Relaxed structures from a DFT study of AlMe2Cl adsorbed on a free monolayer of MoSe2

They can include metastable forms and reference structures, such as a clean host or a free molecule. Learned potentials proposed many of the starting structures, and made any amorphous part.

A slab (AlC2ClH6Mo16Se32), relaxed in r2SCAN+rVV10 with the first atom held:
58
Lattice="13.2216 0 0 -6.6108 11.4502 0 0 0 24" pbc="T T F"
Se 1.653 0.954 5
Se 4.963 0.954 5.001
Se 8.274 0.957 5.01
Se 11.564 0.957 5.007
Se -0.004 3.821 5.009
Se 3.305 3.817 4.999
Se 6.616 3.819 5.005
Se 9.918 3.815 5.035
Se -1.649 6.674 5.008
Se 1.655 6.68 5.002
Se 4.96 6.681 5.001
Se 8.265 6.675 5.007
Se -3.302 9.54 5.001
Se 0.005 9.543 5.002
Se 3.305 9.543 5.002
Se 6.613 9.541 4.999
Mo 0.001 1.907 6.658
Mo 3.307 1.909 6.656
Mo 6.615 1.908 6.659
Mo 9.919 1.897 6.683
Mo -1.643 4.777 6.679
Mo 1.655 4.771 6.659
Mo 4.957 4.772 6.655
Mo 8.255 4.777 6.674
Mo -3.302 7.634 6.659
Mo 0.004 7.636 6.659
Mo 3.307 7.634 6.659
Mo 6.612 7.635 6.659
Mo -4.956 10.495 6.656
Mo -1.65 10.496 6.658
Mo 1.655 10.497 6.662
Mo 4.961 10.495 6.656
Se 8.257 0.947 8.329
Se 11.585 0.94 8.319
Se 1.656 0.953 8.313
Se 4.959 0.954 8.314
Se 0.013 3.81 8.321
Se 3.308 3.816 8.314
Se 6.596 3.813 8.314
Se 9.913 3.821 8.33
Se -1.646 6.695 8.319
Se 1.656 6.68 8.317
Se 4.959 6.679 8.315
Se 8.264 6.692 8.32
Se -3.303 9.544 8.315
Se 0.002 9.543 8.317
Se 3.309 9.541 8.318
Se 6.613 9.543 8.314
H -1.007 4.858 10.961
H 7.635 5.282 10.993
Al 9.818 3.89 11.192
H 7.259 3.587 11.338
Cl 10.233 1.805 11.427
H -2.155 6.135 11.382
C 7.969 4.392 11.532
C -1.906 5.083 11.538
H 7.9 4.631 12.6
H -1.635 4.968 12.594

A slab (AlC2ClH6Mo16Se32), relaxed in r2SCAN+rVV10 with the first atom held:
58
Lattice="13.2216 0 0 -6.6108 11.4502 0 0 0 24" pbc="T T F"
Se 1.653 0.954 5
Se 4.958 0.956 4.999
Se 8.259 0.956 4.999
Se 11.567 0.954 4.999
Se 0.002 3.813 4.993
Se 3.311 3.819 5.005
Se 6.609 3.817 5.027
Se 9.911 3.817 4.999
Se -1.656 6.678 4.99
Se 1.65 6.675 4.989
Se 4.959 6.671 5.001
Se 8.259 6.673 5.002
Se -3.311 9.539 4.993
Se -0.002 9.54 4.989
Se 3.305 9.543 4.99
Se 6.609 9.536 5
Mo -1.65 4.77 6.646
Mo -3.308 7.631 6.65
Mo -0.002 7.631 6.645
Mo 3.301 7.634 6.644
Mo -1.656 10.491 6.646
Mo 1.651 10.493 6.648
Mo -0.001 1.908 6.654
Mo 3.305 1.908 6.658
Mo 6.609 1.894 6.667
Mo 9.914 1.907 6.656
Mo 1.65 4.77 6.651
Mo 4.949 4.777 6.676
Mo 8.273 4.775 6.669
Mo 6.608 7.629 6.66
Mo -4.96 10.494 6.654
Mo 4.956 10.494 6.653
Se 4.95 0.936 8.309
Se 8.267 0.94 8.314
Se 1.65 0.952 8.313
Se 11.568 0.952 8.312
Se -0.002 3.817 8.308
Se 3.291 3.818 8.319
Se 6.616 3.809 8.321
Se 9.934 3.817 8.307
Se -1.652 6.678 8.305
Se 1.649 6.681 8.305
Se 4.941 6.697 8.312
Se 8.269 6.688 8.32
Se -3.306 9.538 8.308
Se -0.003 9.537 8.303
Se 3.302 9.538 8.306
Se 6.608 9.541 8.313
H 8.906 2.366 11.012
H 4.299 2.739 11.006
Al 6.696 3.723 11.166
H 5.478 1.454 11.307
H 9.25 4.08 11.289
Cl 6.231 5.798 11.405
C 5.229 2.495 11.524
C 8.556 3.269 11.517
H 5.016 2.557 12.598
H 8.632 3.077 12.595
